Relaxed structures: Fm-3m Fe3Si(110) on P63/mmc Mg(0001)

4 cells of Fe3Si(110) on 10 of Mg(0001), with [001] along [1-100]; the film is strained by −1.0% and −3.0% in the plane and +2.2% along its normal. The learned potential PET-MAD placed the film on the substrate, for up to three pairs of terminations. DFT then relaxed up to 6 Å on each side of the interface, with the rest of the substrate held and the rest of the film rigid, and the same atoms of each slab alone.

The interface (72 Fe, 50 Mg and 24 Si atoms), relaxed in r2SCAN+rVV10:
146
Lattice="0 5.4417 0 -15.7088 0 0 0 0 36" pbc="T T F"
Mg -14.138 0.907 6.535
Mg -10.996 0.907 6.535
Mg -7.854 0.907 6.535
Mg -4.713 0.907 6.535
Mg -1.571 0.907 6.535
Mg -12.567 3.628 6.535
Mg -9.425 3.628 6.535
Mg -6.283 3.628 6.535
Mg -3.142 3.628 6.535
Mg 0 3.628 6.535
Mg -12.566 1.813 9.151
Mg -9.424 1.813 9.151
Mg -6.282 1.813 9.151
Mg -3.14 1.813 9.151
Mg 0.001 1.813 9.151
Mg -14.137 4.534 9.151
Mg -10.995 4.534 9.151
Mg -7.853 4.534 9.151
Mg -4.711 4.534 9.151
Mg -1.57 4.534 9.151
Mg -14.138 0.907 11.748
Mg -10.996 0.907 11.748
Mg -7.854 0.907 11.748
Mg -4.713 0.907 11.748
Mg -1.571 0.907 11.748
Mg -12.567 3.628 11.748
Mg -9.425 3.628 11.748
Mg -6.284 3.628 11.748
Mg -3.142 3.628 11.748
Mg 0 3.628 11.748
Mg -12.555 1.809 14.31
Mg -9.408 1.8 14.318
Mg -6.286 1.801 14.333
Mg -3.162 1.8 14.315
Mg -0.011 1.81 14.31
Mg -14.14 4.518 14.291
Mg -11.008 4.52 14.31
Mg -7.859 4.528 14.344
Mg -4.708 4.527 14.34
Mg -1.56 4.519 14.305
Mg -14.141 0.847 16.805
Mg -1.566 0.848 16.847
Mg -11.003 0.85 16.865
Mg -15.662 3.575 16.918
Mg -12.629 3.574 16.91
Mg -9.505 3.564 16.894
Mg -6.276 3.565 16.927
Mg -3.059 3.563 16.889
Mg -7.859 0.863 16.988
Mg -4.71 0.86 16.975
Fe -14.082 4.869 19.138
Fe -10.137 2.095 19.165
Fe -6.229 2.059 19.172
Fe -2.316 2.106 19.162
Fe -14.08 2.155 19.157
Fe -10.151 4.933 19.168
Fe -2.3 4.921 19.161
Fe -6.228 4.971 19.193
Fe -8.155 3.513 19.331
Fe -4.307 3.512 19.343
Si -12.14 0.791 19.432
Si -0.318 0.793 19.415
Fe -12.07 3.505 19.453
Fe -0.373 3.504 19.471
Si -8.203 0.784 19.573
Si -4.247 0.785 19.558
Fe -14.08 0.785 21.305
Fe -10.148 0.787 21.334
Fe -2.306 0.787 21.329
Si -14.081 3.51 21.297
Si -10.15 3.508 21.287
Si -6.227 3.508 21.273
Si -2.302 3.509 21.289
Fe -6.227 0.79 21.35
Fe -12.115 2.158 21.379
Fe -8.188 2.189 21.388
Fe -4.266 2.186 21.385
Fe -0.338 2.153 21.381
Fe -8.188 4.829 21.393
Fe -4.266 4.831 21.39
Fe -12.114 4.859 21.376
Fe -0.338 4.864 21.376
Fe -14.081 2.139 23.349
Fe -14.081 4.876 23.348
Si -12.114 0.786 23.366
Si -8.189 0.788 23.36
Si -4.266 0.787 23.359
Si -0.339 0.786 23.369
Fe -10.153 2.145 23.357
Fe -6.227 2.149 23.361
Fe -2.3 2.144 23.355
Fe -12.118 3.508 23.383
Fe -8.191 3.507 23.396
Fe -4.263 3.507 23.394
Fe -0.336 3.508 23.382
Fe -10.152 4.87 23.357
Fe -6.227 4.867 23.361
Fe -2.302 4.871 23.355
Fe -14.081 0.786 25.384
Fe -10.154 0.786 25.384
Fe -6.227 0.786 25.384
Fe -2.3 0.786 25.384
Fe -12.117 2.147 25.384
Fe -8.19 2.147 25.384
Fe -4.263 2.147 25.384
Fe -0.336 2.147 25.384
Si -14.081 3.507 25.384
Si -10.154 3.507 25.384
Si -6.227 3.507 25.384
Si -2.3 3.507 25.384
Fe -12.117 4.868 25.384
Fe -8.19 4.868 25.384
Fe -4.263 4.868 25.384
Fe -0.336 4.868 25.384
Si -12.117 0.786 27.41
Si -8.19 0.786 27.41
Si -4.263 0.786 27.41
Si -0.336 0.786 27.41
Fe -14.081 2.147 27.41
Fe -10.154 2.147 27.41
Fe -6.227 2.147 27.41
Fe -2.3 2.147 27.41
Fe -12.117 3.507 27.41
Fe -8.19 3.507 27.41
Fe -4.263 3.507 27.41
Fe -0.336 3.507 27.41
Fe -14.081 4.868 27.41
Fe -10.154 4.868 27.41
Fe -6.227 4.868 27.41
Fe -2.3 4.868 27.41
Fe -14.081 0.786 29.436
Fe -10.154 0.786 29.436
Fe -6.227 0.786 29.436
Fe -2.3 0.786 29.436
Fe -12.117 2.147 29.436
Fe -8.19 2.147 29.436
Fe -4.263 2.147 29.436
Fe -0.336 2.147 29.436
Si -14.081 3.507 29.436
Si -10.154 3.507 29.436
Si -6.227 3.507 29.436
Si -2.3 3.507 29.436
Fe -12.117 4.868 29.436
Fe -8.19 4.868 29.436
Fe -4.263 4.868 29.436
Fe -0.336 4.868 29.436

The strained slab of Fm-3m Fe3Si(110) alone (72 Fe and 24 Si atoms), relaxed in r2SCAN+rVV10:
96
Lattice="0 5.4417 0 -15.7088 0 0 0 0 24" pbc="T T F"
Si -12.116 0.779 6.943
Si -8.189 0.779 6.943
Si -4.261 0.779 6.943
Si -0.334 0.779 6.943
Fe -14.077 2.133 6.88
Fe -10.15 2.133 6.88
Fe -6.223 2.133 6.88
Fe -2.296 2.133 6.88
Fe -14.082 4.867 6.88
Fe -10.154 4.867 6.88
Fe -6.227 4.867 6.88
Fe -2.3 4.867 6.88
Fe -12.116 3.5 7.015
Fe -8.188 3.5 7.015
Fe -4.261 3.5 7.015
Fe -0.334 3.5 7.015
Fe -14.079 0.779 8.962
Fe -10.152 0.779 8.962
Fe -6.225 0.779 8.962
Fe -2.298 0.779 8.962
Fe -12.116 2.148 8.962
Fe -8.189 2.148 8.962
Fe -4.262 2.148 8.962
Fe -0.335 2.148 8.962
Si -14.079 3.5 8.982
Si -10.152 3.5 8.982
Si -6.225 3.5 8.982
Si -2.298 3.5 8.982
Fe -12.115 4.851 8.962
Fe -8.188 4.851 8.962
Fe -4.261 4.851 8.962
Fe -0.334 4.851 8.962
Si -12.116 0.779 10.97
Si -8.189 0.779 10.97
Si -4.262 0.779 10.97
Si -0.334 0.779 10.97
Fe -14.08 2.133 10.989
Fe -10.152 2.133 10.989
Fe -6.225 2.133 10.989
Fe -2.298 2.133 10.989
Fe -12.116 3.5 10.996
Fe -8.189 3.5 10.996
Fe -4.262 3.5 10.996
Fe -0.334 3.5 10.996
Fe -14.08 4.867 10.989
Fe -10.152 4.867 10.989
Fe -6.225 4.867 10.989
Fe -2.298 4.867 10.989
Fe -14.08 0.779 13.013
Fe -10.153 0.779 13.013
Fe -6.225 0.779 13.013
Fe -2.298 0.779 13.013
Fe -12.116 2.139 13.013
Fe -8.189 2.139 13.013
Fe -4.262 2.139 13.013
Fe -0.335 2.139 13.013
Si -14.08 3.5 13.013
Si -10.153 3.5 13.013
Si -6.225 3.5 13.013
Si -2.298 3.5 13.013
Fe -12.116 4.86 13.013
Fe -8.189 4.86 13.013
Fe -4.262 4.86 13.013
Fe -0.335 4.86 13.013
Si -12.116 0.779 15.039
Si -8.189 0.779 15.039
Si -4.262 0.779 15.039
Si -0.335 0.779 15.039
Fe -14.08 2.139 15.039
Fe -10.153 2.139 15.039
Fe -6.225 2.139 15.039
Fe -2.298 2.139 15.039
Fe -12.116 3.5 15.039
Fe -8.189 3.5 15.039
Fe -4.262 3.5 15.039
Fe -0.335 3.5 15.039
Fe -14.08 4.86 15.039
Fe -10.153 4.86 15.039
Fe -6.225 4.86 15.039
Fe -2.298 4.86 15.039
Fe -14.08 0.779 17.065
Fe -10.153 0.779 17.065
Fe -6.225 0.779 17.065
Fe -2.298 0.779 17.065
Fe -12.116 2.139 17.065
Fe -8.189 2.139 17.065
Fe -4.262 2.139 17.065
Fe -0.335 2.139 17.065
Si -14.08 3.5 17.065
Si -10.153 3.5 17.065
Si -6.225 3.5 17.065
Si -2.298 3.5 17.065
Fe -12.116 4.86 17.065
Fe -8.189 4.86 17.065
Fe -4.262 4.86 17.065
Fe -0.335 4.86 17.065
